Relaxed point defects in Y4Mg3Si2 (Amm2)

Each is one defect in a periodic cell, named by the atoms that it adds and removes. Nearby atoms may have rearranged, and its site needn't be the most stable one. Unless it was free, the lattice is the bulk crystal's, which may come from another functional.

One interstitial N atom (Mg24NSi16Y32, net moment 0.3 μB), relaxed in r2SCAN with the lattice free:
73
Lattice="-8.2079 0 0 20.5196 -7.5935 0 -20.5196 0 29.2628" pbc="T T T"
Y 4.104 -3.81 0.109
Y 8.208 -3.804 0.109
Y -8.207 -0.011 0.119
Y -4.103 -0.011 0.11
Si 10.257 -5.705 0.927
Si 14.367 -5.705 0.927
Si -2.055 -1.91 0.927
Si 2.056 -1.91 0.927
Si 2.052 -3.807 2.434
Si 6.156 -3.807 2.434
Si -6.153 -0.011 2.435
Si -2.054 -0.011 2.435
Y 8.208 -5.705 3.223
Y 12.312 -5.707 3.219
Y -4.103 -1.91 3.223
Y 0 -1.908 3.219
Y 2.052 -3.807 5.499
Y 6.156 -3.807 5.499
Y -10.26 -0.011 5.499
Y -6.155 -0.011 5.499
Y 4.104 -5.704 7.688
Y 8.208 -5.703 7.688
Y -8.207 -1.91 7.688
Y -4.103 -1.912 7.688
Mg -2.052 -3.807 9.525
Mg 2.052 -3.807 9.525
Mg -14.364 -0.011 9.527
Mg -10.258 -0.011 9.527
Mg 0 -5.708 11.204
Mg 4.104 -5.703 11.203
Mg -8.207 -1.912 11.203
Mg -4.103 -1.906 11.204
Mg -6.155 -3.807 12.783
Mg -2.052 -3.807 12.782
Mg -14.373 -0.011 12.78
Mg -10.25 -0.011 12.78
Y 0 -5.696 14.748
Y -12.311 -1.919 14.748
Y 4.104 -5.7 14.765
Y -8.207 -1.914 14.765
Si -18.457 -0.011 15.549
Si -14.374 -0.011 15.549
Si -6.155 -3.807 15.595
Si -2.052 -3.807 15.595
Si -2.045 -5.707 17.085
Si 2.045 -5.707 17.085
Si -14.356 -1.908 17.085
Si -10.266 -1.908 17.085
Y -20.519 -0.011 17.767
Y -8.207 -3.778 17.894
Y -4.103 -3.837 17.894
Y -16.415 -0.011 17.888
Y -1.786 -5.895 20.133
Y 1.787 -5.895 20.133
Y -14.098 -1.719 20.133
Y -10.525 -1.719 20.133
N -20.519 -0.011 20.141
Y -12.311 -3.92 22.233
Y -8.207 -3.695 22.233
Y -16.415 -0.011 22.265
Y -20.519 -0.011 22.428
Mg -6.181 -5.66 24.128
Mg -2.026 -5.66 24.128
Mg -18.493 -1.955 24.128
Mg -14.338 -1.955 24.128
Mg -12.311 -3.812 25.811
Mg -8.207 -3.803 25.811
Mg -24.623 -0.011 25.784
Mg -20.519 -0.011 25.877
Mg -10.264 -5.715 27.396
Mg -6.151 -5.715 27.396
Mg -18.462 -1.9 27.396
Mg -14.368 -1.9 27.396
